Relaxed surfaces of SnB6 (P-3m1)

Miller indices refer to the conventional cell with roughly a = 4.9 Å, c = 23.8 Å. A slab's termination, or an adsorbate's site, needn't be the most stable one. Unless it was free, the lattice is the bulk crystal's, which may come from another functional.

A (0001) slab (36 B and 6 Sn atoms), relaxed in r2SCAN:
42
Lattice="4.8678 0 0 -2.4339 4.2157 0 0 0 35.407" pbc="T T F"
Sn 0 0 7.186
Sn 0 2.81 7.989
Sn 0 2.81 10.786
B 2.434 0.4 12.146
B 1.564 1.908 12.146
B 3.304 1.908 12.146
B 1.002 0.578 13.212
B 3.866 0.578 13.212
B 2.434 3.059 13.212
B -1.004 2.231 13.833
B 1.004 2.231 13.833
B 0 3.97 13.833
B 1.568 0.906 14.889
B 3.299 0.906 14.889
B 2.434 2.405 14.889
B 0.867 0.501 16.345
B 4.001 0.501 16.345
B 2.434 3.214 16.345
B 0 1.659 17.4
B -0.997 3.386 17.4
B 0.997 3.386 17.4
B 1.437 0.83 18.007
B 3.431 0.83 18.007
B 2.434 2.556 18.007
B 0 1.001 19.063
B -1.567 3.715 19.063
B 1.567 3.715 19.063
B 0 1.811 20.518
B -0.866 3.31 20.518
B 0.866 3.31 20.518
B 2.434 0.245 21.574
B 1.429 1.985 21.574
B 3.438 1.985 21.574
B 0 1.156 22.195
B -1.432 3.637 22.195
B 1.432 3.637 22.195
B -0.87 2.308 23.261
B 0.87 2.308 23.261
B 0 3.815 23.261
Sn 2.434 1.405 24.621
Sn 2.434 1.405 27.418
Sn 0 0 28.221

A (10-11) slab (108 B and 18 Sn atoms), relaxed in r2SCAN with the first 46 atoms held:
126
Lattice="4.8678 0 0 2.4339 24.3426 0 0 0 26.3639" pbc="T T F"
Sn 4.868 13.073 10.808
Sn 2.434 5.596 10.92
Sn 4.868 15.826 11.292
Sn 2.434 8.35 11.404
B 2.434 2.394 11.534
B 2.434 18.259 11.467
B 3.301 24.134 11.834
B 6.435 24.134 11.834
B 2.434 21.37 11.857
B 3.871 22.44 11.87
B 5.865 22.44 11.87
B 3.306 17.005 12.415
B 6.43 17.005 12.415
B 3.863 18.727 12.391
B 5.872 18.727 12.391
B 2.434 19.797 12.402
B 1.568 1.155 12.485
B 3.299 1.155 12.485
B 1.001 2.863 12.453
B 3.867 2.863 12.453
B 2.434 3.949 12.461
B 2.434 22.894 12.793
Sn 4.868 8.944 12.935
Sn 4.868 11.748 13.429
B 4.868 22.141 13.571
B 1.562 3.687 13.949
B 3.306 3.687 13.949
B 2.434 16.743 13.903
B 3.867 17.83 13.911
B 5.869 17.83 13.911
B 3.299 19.537 13.879
B 6.436 19.537 13.879
B 2.434 0.895 13.962
B 1.004 1.965 13.973
B 3.863 1.965 13.973
B 4.001 20.901 14.529
B 5.735 20.901 14.529
B 3.431 22.595 14.494
B 6.305 22.595 14.494
B 4.868 23.664 14.507
B 2.434 18.298 14.829
B 2.434 2.433 14.897
Sn 2.434 12.343 14.96
Sn 4.868 4.866 15.072
Sn 2.434 15.096 15.444
Sn 4.868 7.62 15.556
B 4.868 23.641 7.246
B 1.563 0.544 7.642
B 3.305 0.544 7.642
B 4.868 3.22 7.611
B 4.868 18.902 7.564
B 4.868 22.081 7.555
B 3.279 23.228 7.569
B 6.456 23.228 7.569
B 4.868 20.509 8.102
Sn 2.434 15.983 8.248
B 3.319 19.413 8.221
B 6.417 19.413 8.221
B 0.894 1.929 8.256
B 3.974 1.929 8.256
B 1.552 3.66 8.289
B 3.316 3.66 8.289
B 4.868 4.755 8.271
Sn 4.868 7.06 8.308
B 3.979 17.687 8.323
B 5.757 17.687 8.323
Sn 2.434 8.732 8.466
Sn 2.434 12.971 9.057
B 2.434 22.937 9.39
B 3.995 20.292 9.669
B 5.741 20.292 9.669
B 4.868 1.619 9.763
B 1.44 2.701 9.803
B 3.428 2.701 9.803
B 0.874 4.415 9.784
B 3.994 4.415 9.784
B 4.868 17.492 9.811
B 3.436 18.588 9.793
B 6.3 18.588 9.793
B 4.868 0.057 10.346
B 3.3 21.665 10.346
B 6.436 21.665 10.346
B 3.971 23.362 10.351
B 5.765 23.362 10.351
B 4.868 3.149 10.719
B 4.868 19.073 10.67
B 4.868 17.543 15.645
B 4.868 1.619 15.694
B 4.868 20.635 16.018
B 3.331 21.672 16.013
B 6.405 21.672 16.013
B 4.002 23.37 16.018
B 5.734 23.37 16.018
B 1.432 2.104 16.571
B 3.436 2.104 16.571
B 4.868 3.2 16.553
B 3.994 16.277 16.579
B 5.742 16.277 16.579
B 3.428 17.991 16.561
B 6.308 17.991 16.561
B 4.868 19.073 16.601
B 0.873 0.4 16.695
B 3.995 0.4 16.695
B 4.868 22.098 16.974
Sn 2.434 7.721 17.307
Sn 2.434 11.96 17.897
B 0.889 3.005 18.041
B 3.979 3.005 18.041
B 1.549 1.279 18.143
B 3.319 1.279 18.143
Sn 2.434 4.709 18.115
Sn 4.868 13.632 18.055
B 4.868 15.938 18.092
B 3.316 17.032 18.075
B 6.42 17.032 18.075
B 3.974 18.763 18.108
B 5.762 18.763 18.108
B 4.868 0.184 18.262
B 3.305 20.149 18.722
B 6.431 20.149 18.722
B 4.868 1.791 18.8
B 4.868 17.472 18.753
B 4.022 21.807 18.795
B 5.713 21.807 18.795
B 2.434 22.954 18.809
B 2.434 21.393 19.117

A (01-12) slab (108 B and 18 Sn atoms), relaxed in r2SCAN:
126
Lattice="4.8678 0 0 0 25.4141 0 0 0 25.2649" pbc="T T F"
B 2.434 0.59 7.28
B 2.434 2.171 7.308
B 0 5.139 7.291
B 0 6.728 7.338
B 0 21.421 7.371
B 0 23.009 7.383
B 0.913 1.393 7.704
B 3.955 1.393 7.704
B 1.524 5.904 7.727
B 3.344 5.904 7.727
B 1.534 22.288 7.821
B 3.333 22.288 7.821
Sn 0 15.631 7.868
B 1.559 2.853 8.605
B 3.309 2.853 8.605
B 0.884 4.384 8.559
B 3.983 4.384 8.559
B 0.871 23.786 8.642
B 3.997 23.786 8.642
B 1.546 25.319 8.577
B 3.321 25.319 8.577
B 0.871 7.327 8.671
B 3.997 7.327 8.671
B 0.886 20.856 8.745
B 3.982 20.856 8.745
Sn 2.434 19.225 8.898
Sn 2.434 11.641 8.956
Sn 2.434 8.896 9.088
Sn 0 13.11 9.262
Sn 2.434 16.46 9.263
B 0.994 1.377 9.503
B 3.874 1.377 9.503
B 1.431 5.815 9.522
B 3.437 5.815 9.522
B 1.441 22.353 9.605
B 3.427 22.353 9.605
B 2.434 0.438 9.992
B 0 4.87 9.989
B 2.434 2.219 10.068
B 0 6.658 10.105
B 0 21.409 10.14
B 0 23.204 10.126
B 0 1.968 11.15
B 0 3.754 11.236
B 2.434 6.352 11.155
B 2.434 8.143 11.214
B 2.434 22.957 11.206
B 2.434 24.758 11.253
B 1.439 2.81 11.738
B 3.429 2.81 11.738
B 1.002 7.205 11.723
B 3.866 7.205 11.723
B 1.003 23.822 11.768
B 3.865 23.822 11.768
Sn 2.434 16.848 12.137
Sn 0 12.915 12.157
Sn 0 20.768 12.307
B 0.866 1.355 12.599
B 4.001 1.355 12.599
B 1.568 5.745 12.595
B 3.299 5.745 12.595
B 1.565 8.661 12.612
B 3.302 8.661 12.612
B 0.866 4.239 12.666
B 4.001 4.239 12.666
B 1.565 22.348 12.653
B 3.302 22.348 12.653
B 1.568 25.264 12.67
B 3.299 25.264 12.67
Sn 0 10.241 12.958
Sn 2.434 14.16 13.128
Sn 0 18.094 13.108
B 1.439 2.784 13.527
B 3.429 2.784 13.527
B 1.003 7.186 13.497
B 3.865 7.186 13.497
B 1.002 23.803 13.542
B 3.866 23.803 13.542
B 0 1.84 14.029
B 2.434 6.25 14.012
B 0 3.626 14.115
B 2.434 8.052 14.059
B 2.434 22.866 14.051
B 2.434 24.656 14.11
B 0 7.805 15.139
B 0 9.599 15.125
B 2.434 3.375 15.197
B 0 24.351 15.16
B 0 0.724 15.276
B 2.434 5.156 15.273
B 1.441 8.656 15.66
B 3.427 8.656 15.66
B 1.431 25.193 15.743
B 3.437 25.193 15.743
B 0.994 4.217 15.762
B 3.874 4.217 15.762
Sn 2.434 14.549 16.002
Sn 0 17.899 16.003
Sn 2.434 22.112 16.177
Sn 2.434 19.367 16.309
Sn 2.434 11.784 16.367
B 0.886 10.153 16.52
B 3.982 10.153 16.52
B 0.871 7.223 16.623
B 3.997 7.223 16.623
B 0.871 23.682 16.594
B 3.997 23.682 16.594
B 0.884 1.21 16.706
B 3.983 1.21 16.706
B 1.559 2.741 16.66
B 3.309 2.741 16.66
B 1.546 5.69 16.688
B 3.321 5.69 16.688
B 1.534 8.72 17.444
B 3.333 8.72 17.444
Sn 0 15.378 17.397
B 1.524 25.104 17.538
B 3.344 25.104 17.538
B 0.913 4.201 17.561
B 3.955 4.201 17.561
B 0 8 17.882
B 0 9.587 17.894
B 0 24.281 17.927
B 0 0.455 17.974
B 2.434 3.424 17.957
B 2.434 5.004 17.985

A (01-13) slab (108 B and 18 Sn atoms), relaxed in r2SCAN with the first 54 atoms held:
126
Lattice="4.8678 0 0 -2.4339 27.106 0 0 0 26.223" pbc="T T F"
B 0 7.072 10.869
B 2.434 26.371 10.903
B -1.433 22.864 10.967
B 1.433 22.864 10.967
B 0 5.275 11.089
Sn 2.434 11.869 11.065
Sn 2.434 17.204 11.429
B 0 23.797 11.406
B 1.433 6.209 11.527
B 3.435 6.209 11.527
B 2.434 2.702 11.592
B 0 22.001 11.626
B 2.434 0.924 11.786
Sn 0 13.277 11.911
B 0.997 1.848 12.236
B 3.871 1.848 12.236
B 0.872 7.777 12.205
B 3.996 7.777 12.205
B 2.434 25.462 12.298
Sn 2.434 9.397 12.37
B 2.434 23.673 12.501
B 0.865 4.879 12.599
B 4.002 4.879 12.599
B 1.567 3.403 12.92
B 3.301 3.403 12.92
B -1.004 24.609 12.944
B 1.004 24.609 12.944
B 1.567 0.531 13.303
B 3.301 0.531 13.303
B 1.43 6.431 13.279
B 3.438 6.431 13.279
B -1.568 26.161 13.624
B 1.568 26.161 13.624
B 0 7.367 13.722
B 0 5.578 13.925
Sn 0 21.643 13.853
B 0.997 2.086 13.987
B 3.871 2.086 13.987
B -1.562 23.263 14.018
B 1.562 23.263 14.018
Sn 2.434 17.763 14.311
B 2.434 3.009 14.437
B 2.434 1.232 14.631
B 2.434 9.039 14.597
B -1.001 24.831 14.696
B 1.001 24.831 14.696
B 2.434 7.242 14.817
Sn 0 13.836 14.794
B 2.434 25.764 15.134
Sn 0 19.171 15.158
B 0 4.669 15.32
B 1.001 8.176 15.256
B 3.867 8.176 15.256
B 2.434 23.968 15.354
B 2.434 5.069 7.288
B 2.434 3.487 7.481
B 0.908 4.313 7.791
B 3.959 4.313 7.791
B 0 0.578 7.964
Sn 2.434 11.875 8.151
B 2.434 26.119 8.177
Sn 0 10.281 8.327
B 1.559 5.869 8.503
B 3.309 5.869 8.503
B -0.912 26.975 8.476
B 0.912 26.975 8.476
Sn 0 7.508 8.653
B 0 23.255 8.684
B 1.55 2.945 8.85
B 3.318 2.945 8.85
B 0 21.677 8.855
B 0.874 1.444 9.143
B 3.994 1.444 9.143
B -1.534 22.593 9.205
B 1.534 22.593 9.205
B 1.004 4.504 9.575
B 3.864 4.504 9.575
B -1.55 25.654 9.567
B 1.55 25.654 9.567
B -0.868 24.162 9.847
B 0.868 24.162 9.847
B 2.434 5.427 10.019
B 2.434 3.633 10.189
B 1.438 0.124 10.257
B 3.43 0.124 10.257
B -0.878 21.296 10.291
B 0.878 21.296 10.291
Sn 0 15.832 10.548
Sn 2.434 19.742 10.587
B 0 1.042 10.688
B 0 2.892 15.535
Sn 0 11.298 15.636
Sn 2.434 15.208 15.675
B 1.556 9.744 15.932
B 3.312 9.744 15.932
B 2.434 0.301 16.034
B 1.438 3.81 15.966
B 3.43 3.81 15.966
B 0 25.613 16.204
B 1.566 6.878 16.376
B 3.302 6.878 16.376
B -1.43 26.536 16.648
B 1.43 26.536 16.648
B 0.884 5.386 16.656
B 3.984 5.386 16.656
B 0.9 8.447 17.018
B 3.968 8.447 17.018
B 0.874 2.49 17.08
B 3.994 2.49 17.08
B 1.55 0.989 17.373
B 3.318 0.989 17.373
B 2.434 9.363 17.368
B 2.434 7.785 17.539
Sn 2.434 23.532 17.57
B 1.522 4.065 17.747
B 3.346 4.065 17.747
B -0.875 25.171 17.72
B 0.875 25.171 17.72
Sn 2.434 20.759 17.896
B 0 4.921 18.045
Sn 0 19.165 18.072
B 0 3.356 18.259
B -1.525 26.727 18.432
B 1.525 26.727 18.432
B 2.434 0.447 18.742
B 0 25.971 18.935

A (11-22) slab (180 B and 30 Sn atoms), relaxed in r2SCAN with the first 100 atoms held:
210
Lattice="8.4314 0 0 0 24.464 0 0 0 28.4165" pbc="T T F"
B 6.523 3.824 11.399
B 3.31 0.993 11.535
Sn 4.216 8.899 11.54
B 6.201 2.055 11.609
B 6.124 16.903 11.571
B 7.43 21.195 11.553
B 7.853 2.663 11.736
B 1.659 22.229 11.763
B 0.578 17.927 11.911
B 6.772 22.824 11.883
B 2.231 18.534 12.037
B 2.307 3.687 12.075
Sn 4.216 11.69 12.106
B 5.121 19.597 12.111
B 1.001 23.859 12.093
B 1.909 16.765 12.247
Sn 7.026 12.523 12.276
B 4.794 17.841 12.334
B 1.811 0.821 12.383
B 0.501 21.022 12.402
B 6.446 18.45 12.454
B 4.461 1.856 12.593
B 1.156 2.464 12.717
B 3.386 22.031 12.74
Sn 7.026 15.263 12.832
B 0.906 19.457 12.8
B 3.817 3.513 12.93
B 5.045 22.626 12.861
B 7.931 23.686 12.943
B 0.398 16.592 13.102
B 4.716 20.883 13.088
B 3.31 0.649 13.231
Sn 5.621 4.842 13.199
B 7.602 21.943 13.171
B 3.06 17.642 13.315
B 0.83 22.538 13.291
B 8.186 18.25 13.438
B 6.201 1.656 13.577
B 2.405 19.285 13.648
B 3.715 23.547 13.629
B 7.853 2.265 13.698
B 2.307 3.34 13.784
Sn 5.621 7.582 13.756
B 7.526 0.509 13.92
Sn 0 8.415 13.925
B 3.214 20.711 13.938
B 1.985 1.571 13.994
B 1.909 16.418 13.956
B 3.638 2.179 14.121
B 5.875 21.745 14.148
B 4.794 17.442 14.296
B 2.557 22.34 14.269
B 6.446 18.05 14.422
B 6.523 3.203 14.46
Sn 0 11.206 14.492
B 0.906 19.112 14.496
B 5.217 23.374 14.479
B 6.124 16.281 14.632
Sn 2.81 12.039 14.661
B 0.578 17.356 14.719
B 6.027 0.336 14.768
B 2.231 17.965 14.839
B 4.716 20.538 14.788
B 0.245 1.371 14.978
B 5.372 1.979 15.102
B 7.602 21.547 15.125
Sn 2.81 14.779 15.217
B 5.121 18.972 15.185
B 0.83 22.142 15.246
B 8.033 3.029 15.315
B 3.715 23.202 15.329
B 4.614 16.107 15.487
B 0.501 20.399 15.473
B 7.526 0.164 15.616
Sn 1.405 4.358 15.585
B 3.386 21.459 15.556
B 7.275 17.157 15.7
B 5.045 22.054 15.677
B 3.97 17.765 15.823
B 1.985 1.171 15.963
B 6.62 18.8 16.034
B 7.931 23.063 16.014
B 3.638 1.78 16.083
Sn 1.405 7.097 16.141
B 6.523 2.856 16.17
B 3.31 0.024 16.305
Sn 4.216 7.931 16.31
B 6.124 15.934 16.341
B 7.43 20.226 16.323
B 6.201 1.087 16.379
B 7.853 1.694 16.506
B 1.659 21.261 16.533
B 0.578 16.958 16.681
B 6.772 21.856 16.654
B 2.307 2.718 16.846
B 2.231 17.566 16.808
Sn 4.216 10.722 16.877
B 5.121 18.628 16.882
B 1.001 22.89 16.864
B 1.909 15.797 17.017
B 0.602 18.602 7.331
B 2.118 19.237 7.378
B 1.891 17.673 7.701
Sn 5.987 13.19 7.994
B 0.85 20.042 8.001
B 3.439 22.94 8.049
B 4.97 23.566 8.171
B 4.723 22.011 8.413
Sn 7.114 15.716 8.548
B 0.343 17.317 8.462
B 3.178 18.487 8.627
B 8.01 19.077 8.738
B 2.389 20.171 8.827
B 6.291 2.703 8.942
B 3.69 24.282 8.872
B 7.808 3.304 9.111
B 3.181 21.601 9.122
B 7.565 1.722 9.217
B 1.91 17.271 9.294
B 6.017 22.695 9.414
B 4.726 18.369 9.459
B 2.401 23.267 9.531
Sn 8.429 12.439 9.59
B 6.477 18.978 9.574
Sn 3.169 12.971 9.707
B 0.855 20.035 9.687
B 5.231 24.368 9.682
B 6.522 4.062 9.777
B 6.085 17.246 9.856
B 6.025 1.321 9.956
B 0.546 18.243 10.007
B 4.73 21.471 9.986
B 2.205 18.869 10.091
B 0.407 2.363 10.274
B 7.549 22.519 10.286
B 5.234 2.962 10.388
B 5.137 19.893 10.364
B 0.876 23.108 10.405
Sn 7.24 9.895 10.48
B 3.69 24.167 10.535
B 8.068 4.08 10.62
Sn 2.891 15.634 10.573
B 4.611 17.083 10.743
B 0.479 21.371 10.67
B 7.558 1.137 10.8
B 3.377 22.399 10.765
B 7.235 18.121 10.927
B 5.042 23.009 10.888
B 1.94 2.172 11.132
B 3.988 18.724 11.051
B 3.688 2.776 11.247
B 6.615 19.756 11.247
B 7.949 24.013 11.205
Sn 1.297 8.371 11.298
Sn 1.193 5.546 11.365
Sn 7.134 11.25 17.118
Sn 7.238 14.075 17.052
B 4.743 16.845 17.169
B 0.482 20.072 17.211
B 1.817 24.329 17.17
B 6.491 17.449 17.284
B 4.443 0.897 17.365
B 1.197 1.5 17.489
B 3.389 21.076 17.529
B 0.873 18.484 17.617
B 3.82 2.538 17.673
B 5.055 21.686 17.651
B 7.952 22.714 17.747
Sn 5.541 3.987 17.843
B 0.363 15.541 17.797
Sn 1.191 9.726 17.936
B 4.741 19.918 17.881
B 3.197 16.659 18.029
B 7.555 20.977 18.012
B 8.024 17.258 18.143
B 0.882 21.566 18.13
B 3.295 24.192 18.053
B 6.226 0.752 18.326
B 7.886 1.378 18.41
B 3.702 22.613 18.431
B 2.407 18.3 18.461
B 2.346 2.375 18.56
B 1.91 15.559 18.64
Sn 5.262 6.65 18.709
B 3.201 19.717 18.735
B 7.577 24.05 18.73
B 1.955 0.643 18.843
Sn 0.002 7.182 18.827
B 6.031 20.818 18.886
B 3.705 1.252 18.957
B 2.414 21.39 19.003
B 6.522 2.35 19.123
B 0.867 17.899 19.2
B 0.623 16.317 19.305
B 5.25 22.484 19.295
B 2.14 16.918 19.474
B 4.741 19.803 19.544
B 6.042 23.914 19.589
B 0.422 0.544 19.678
B 5.253 1.134 19.789
Sn 1.317 3.905 19.868
B 8.088 2.304 19.955
B 3.708 22.074 20.004
B 3.461 20.519 20.246
Sn 2.445 6.431 20.423
B 4.992 21.145 20.367
B 7.581 24.043 20.416
B 6.54 1.948 20.716
B 6.313 0.384 21.038
B 7.83 1.019 21.086

A (01-11) slab (108 B and 18 Sn atoms), relaxed in r2SCAN with the first 48 atoms held:
126
Lattice="4.8678 0 0 -2.4339 24.3426 0 0 0 27.1423" pbc="T T F"
Sn 2.434 13.939 11.205
B 2.434 3.188 11.257
B 2.434 20.12 11.292
B 2.434 4.953 11.612
B 2.434 21.885 11.647
Sn 2.434 11.134 11.698
B 2.434 0.144 11.946
Sn 0 17.773 11.958
B -1.004 20.875 12.001
B 1.004 20.875 12.001
B 2.434 1.895 12.306
Sn 0 15.02 12.442
B 0 4.499 12.616
B -1.562 19.264 12.611
B 1.562 19.264 12.611
B 0.997 0.885 12.658
B 3.871 0.885 12.658
B 0 6.277 12.957
B -1.568 22.144 13.123
B 1.568 22.144 13.123
B 1.433 5.253 13.319
B 3.435 5.253 13.319
B -0.867 23.647 13.27
B 0.867 23.647 13.27
B -1.001 20.55 13.736
B 1.001 20.55 13.736
B 1.567 2.155 13.785
B 3.301 2.155 13.785
B 0.865 3.659 13.932
B 4.002 3.659 13.932
B 2.434 19.526 14.099
B 0.997 0.575 14.397
B 3.871 0.575 14.397
B 0.872 6.538 14.444
B 3.996 6.538 14.444
B 2.434 21.303 14.44
Sn 2.434 10.783 14.614
B 0 23.908 14.749
B 2.434 1.316 15.109
B 1.43 4.928 15.054
B 3.438 4.928 15.054
Sn 2.434 8.03 15.098
B 0 3.918 15.409
Sn 0 14.669 15.357
B 0 20.85 15.444
B 0 5.683 15.764
B 0 22.615 15.799
Sn 0 11.864 15.85
B 0 19.195 7.251
B 0 20.768 7.521
B -1.541 19.995 7.834
B 1.541 19.995 7.834
B 2.434 23.739 7.902
B 0 0.951 8.181
Sn 2.434 13.983 8.303
B 1.52 0.12 8.449
B 3.347 0.12 8.449
Sn 2.434 16.737 8.465
B -0.893 18.443 8.513
B 0.893 18.443 8.513
B 2.434 3.866 8.627
B 2.434 5.434 8.929
B -0.871 21.337 8.886
B 0.871 21.337 8.886
B -1.547 22.858 9.075
B 1.547 22.858 9.075
B 0.91 4.559 9.165
B 3.958 4.559 9.165
B 0.875 1.416 9.57
B 3.993 1.416 9.57
B -1.445 19.777 9.608
B 1.445 19.777 9.608
B 1.55 2.933 9.766
B 3.318 2.933 9.766
B 0 18.763 9.963
B -0.993 24.161 10.223
B 0.993 24.161 10.223
B 1.552 5.835 10.318
B 3.316 5.835 10.318
B 0 20.531 10.258
Sn 0 10.15 10.462
B 2.434 23.157 10.562
B 0 0.562 10.916
B 1.002 4.204 10.924
B 3.866 4.204 10.924
Sn 0 7.369 10.971
B 0 0.899 16.139
Sn 2.434 18.477 16.092
B -1.431 21.6 16.134
B 1.431 21.6 16.134
B 0 2.646 16.493
Sn 2.434 15.689 16.56
B 1.441 1.643 16.831
B 3.427 1.643 16.831
B 2.434 5.278 16.8
B -0.877 19.976 16.753
B 0.877 19.976 16.753
B 2.434 7.039 17.093
B -0.884 22.873 17.291
B 0.884 22.873 17.291
B 0.875 0.046 17.484
B 3.993 0.046 17.484
B 0.991 6.031 17.456
B 3.877 6.031 17.456
B -1.523 21.252 17.897
B 1.523 21.252 17.897
B 0.887 2.947 17.979
B 3.98 2.947 17.979
B 1.563 4.467 18.17
B 3.305 4.467 18.17
B 0 20.375 18.152
B 0 21.943 18.434
B 1.521 1.342 18.605
B 3.347 1.342 18.605
B 1.554 7.365 18.556
B 3.314 7.365 18.556
Sn 0 9.015 18.651
Sn 0 11.831 18.747
B 0 0.51 18.874
B 0 2.066 19.15
B 0.898 5.805 19.233
B 3.97 5.805 19.233
Sn 2.434 13.385 19.157
B 2.434 5.031 19.541
Sn 2.434 16.146 19.478
B 2.434 6.593 19.824

A (11-23) slab (180 B and 30 Sn atoms), relaxed in r2SCAN with the first 118 atoms held:
210
Lattice="8.4314 0 0 4.2157 25.062 0 0 0 29.2532" pbc="T T F"
B 9.261 22.806 11.433
Sn 8.431 11.411 11.549
B 10.34 16.651 11.512
B 10.836 19.533 11.478
B 7.526 0.313 11.618
B 8.033 3.193 11.59
Sn 2.81 12.225 11.797
B 4.794 17.638 11.948
B 11.646 20.925 11.902
B 12.146 23.778 11.865
Sn 1.405 4.49 11.985
B 1.985 1.282 12.058
B 6.446 18.231 12.131
B 3.638 1.877 12.236
B 6.124 16.45 12.172
B 5.875 21.935 12.21
B 3.31 0.108 12.29
B 9.337 19.281 12.306
B 6.523 2.939 12.425
B 9.009 17.512 12.361
B 10.988 22.516 12.387
B 6.201 1.158 12.465
B 10.662 18.107 12.538
B 7.853 1.751 12.649
Sn 2.81 14.899 12.611
B 4.716 20.673 12.732
B 5.217 23.526 12.694
Sn 1.405 7.164 12.8
Sn 4.216 7.978 13.048
B 4.614 16.196 13.006
B 5.121 19.076 12.979
B 2.307 2.738 13.084
B 6.027 24.918 13.118
B 7.602 21.645 13.164
B 7.275 17.221 13.318
B 9.261 22.225 13.341
B 4.461 0.866 13.426
B 8.932 20.469 13.401
B 3.97 17.814 13.499
B 12.146 23.273 13.524
B 1.156 1.459 13.607
B 11.818 21.517 13.584
B 6.124 15.942 13.84
B 6.62 18.824 13.807
B 5.045 22.097 13.761
B 3.817 2.484 13.919
Sn 4.216 10.702 13.877
B 7.526 24.666 13.946
Sn 7.026 11.516 14.125
B 7.43 20.216 14.231
B 7.931 23.069 14.193
Sn 5.621 3.781 14.314
B 9.009 16.929 14.276
B 6.201 0.573 14.387
B 10.34 15.741 14.5
B 10.662 17.522 14.46
B 10.09 21.226 14.538
B 7.853 1.168 14.564
B 5.121 18.572 14.635
B 11.741 24.461 14.619
B 4.794 16.803 14.689
B 6.772 21.807 14.715
B 1.985 0.449 14.793
B 2.307 2.23 14.753
Sn 7.026 14.19 14.94
B 6.446 17.398 14.867
B 3.638 1.042 14.977
B 9.433 22.817 15.023
Sn 5.621 6.455 15.128
B 8.932 19.964 15.06
B 8.83 15.487 15.334
B 9.337 18.367 15.307
B 6.523 2.029 15.413
Sn 8.431 7.269 15.376
B 10.242 24.209 15.447
B 11.818 20.936 15.492
B 3.06 16.511 15.647
B 4.716 19.76 15.729
B 5.045 21.516 15.669
B 0.245 0.157 15.754
B 8.186 17.105 15.827
B 5.372 0.75 15.935
B 7.602 20.807 15.913
B 7.931 22.564 15.852
B 10.836 18.115 16.135
B 9.261 21.388 16.089
B 8.033 1.775 16.247
Sn 8.431 9.993 16.206
B 10.34 15.233 16.169
B 11.741 23.956 16.274
Sn 2.81 10.806 16.453
B 12.146 22.36 16.521
Sn 1.405 3.072 16.642
B 4.794 16.22 16.604
B 11.646 19.507 16.559
B 6.201 24.926 16.715
B 6.124 15.032 16.829
B 6.446 16.812 16.788
B 3.638 0.459 16.893
B 5.875 20.517 16.866
B 7.526 23.752 16.947
B 9.009 16.094 17.017
B 9.337 17.863 16.963
B 10.988 21.098 17.043
B 6.523 1.521 17.081
B 10.416 24.802 17.122
B 10.662 16.689 17.195
B 7.853 0.333 17.306
Sn 2.81 13.481 17.268
B 4.716 19.255 17.388
B 5.217 22.107 17.351
Sn 1.405 5.746 17.457
B 5.121 17.658 17.635
B 2.307 1.32 17.741
Sn 4.216 6.56 17.704
B 4.614 14.778 17.663
B 7.602 20.226 17.82
B 6.027 23.499 17.775
B 4.822 18.77 7.451
B 6.339 19.395 7.561
B 6.112 17.808 7.728
Sn 10.193 13.295 7.875
B 5.072 20.134 8.263
Sn 2.932 15.779 8.409
B 4.568 17.384 8.45
B 7.656 23 8.592
B 7.399 18.526 8.732
B 9.182 23.611 8.774
B 3.799 19.099 8.902
B 8.939 22.04 8.865
B 6.609 20.176 9.098
Sn 7.329 12.904 9.269
B 6.132 17.253 9.274
Sn 4.214 13.064 9.416
B 8.948 18.326 9.55
B 7.398 21.567 9.531
B 7.903 24.258 9.538
B 10.698 18.92 9.728
B 6.247 1.99 9.849
B 10.304 17.171 9.836
B 5.073 19.958 9.938
B 10.23 22.626 9.927
B 7.768 2.568 10.037
B 7.528 0.993 10.078
B 4.767 18.144 10.082
B 6.612 23.184 10.095
B 6.426 18.761 10.226
Sn 7.106 15.499 10.387
B 8.946 21.356 10.38
B 9.436 24.246 10.362
B 9.357 19.75 10.602
B 8.834 16.919 10.701
B 6 0.557 10.775
B 6.497 3.256 10.806
B 11.764 22.375 10.776
B 3.022 17.931 10.991
B 4.693 21.193 11.042
B 5.084 22.949 10.95
B 0.402 1.542 11.168
B 8.205 18.519 11.167
B 7.591 22.201 11.241
B 7.899 23.977 11.18
B 5.197 2.151 11.351
Sn 7.545 8.671 11.877
Sn 5.102 9.3 17.376
B 7.45 15.82 17.902
B 9.272 20.832 18.012
B 3.814 16.429 18.085
B 8.963 19.056 18.073
B 8.657 24.514 18.086
B 3.738 21.84 18.211
B 1.194 0.04 18.262
B 11.778 20.084 18.303
B 6.15 14.715 18.448
B 6.647 17.414 18.478
B 5.099 20.658 18.477
B 3.813 1.052 18.552
B 7.505 23.283 18.651
Sn 5.541 2.472 18.866
B 7.427 18.787 18.891
B 7.917 21.677 18.873
B 10.436 24.272 19.027
B 4.879 15.403 19.216
B 5.119 16.978 19.175
B 10.25 19.848 19.158
B 12.096 24.889 19.171
B 6.632 20.407 19.326
B 11.79 23.075 19.315
B 2.343 0.8 19.418
B 6.4 15.981 19.405
B 6.165 24.113 19.526
B 8.96 18.775 19.715
B 9.464 21.466 19.722
B 7.915 24.707 19.704
Sn 8.433 4.907 19.837
B 6.515 0.718 19.979
Sn 5.318 5.067 19.984
B 10.254 22.857 20.156
B 7.924 20.993 20.389
B 4.633 23.933 20.351
B 7.681 19.422 20.479
B 9.463 24.507 20.522
B 9.207 20.033 20.661
B 8.079 0.587 20.803
Sn 1.284 2.192 20.845
B 11.791 22.899 20.991
Sn 2.454 4.676 21.378
B 6.536 0.163 21.525
B 10.523 23.638 21.692
B 12.041 24.263 21.802
